Relaxed structures from a DFT study of these cases:
- cleavage on the (0001) plane of Be (P63/mmc)
- the (0001) surface of Be (P63/mmc); cut between atomic planes 1.78 Å apart

They can include metastable forms, forms that only their symmetry keeps from distorting, and reference structures, such as a clean host or a free molecule. Many lattices were held, and may come from another functional. Learned potentials proposed many of the starting structures, and made any amorphous part.

The crystal (Be), relaxed in r2SCAN with the lattice free:
{"group": "P6_3/mmc", "cell": {"a": 2.263, "c": 3.57}, "sites": [["Be", "2c", "1/3", "2/3", 0.25]]}

A slab (10 Be atoms), relaxed in r2SCAN with the first 2 atoms held:
10
Lattice="2.2631 0 0 1.1315 1.9599 0 0 0 28.6" pbc="T T F"
Be 2.263 1.306 13.39
Be 1.132 0.653 15.175
Be 2.263 1.306 6.16
Be 1.132 0.653 7.997
Be 2.263 1.306 9.804
Be 1.132 0.653 11.602
Be 2.263 1.306 16.963
Be 1.132 0.653 18.76
Be 2.263 1.306 20.567
Be 1.132 0.653 22.405

The crystal (Be), relaxed in PBEsol with the lattice free:
{"group": "P6_3/mmc", "cell": {"a": 2.258, "c": 3.56}, "sites": [["Be", "2c", "1/3", "2/3", 0.25]]}

The crystal (Be), relaxed in RPBE with the lattice free:
{"group": "P6_3/mmc", "cell": {"a": 2.283, "c": 3.594}, "sites": [["Be", "2c", "1/3", "2/3", 0.25]]}
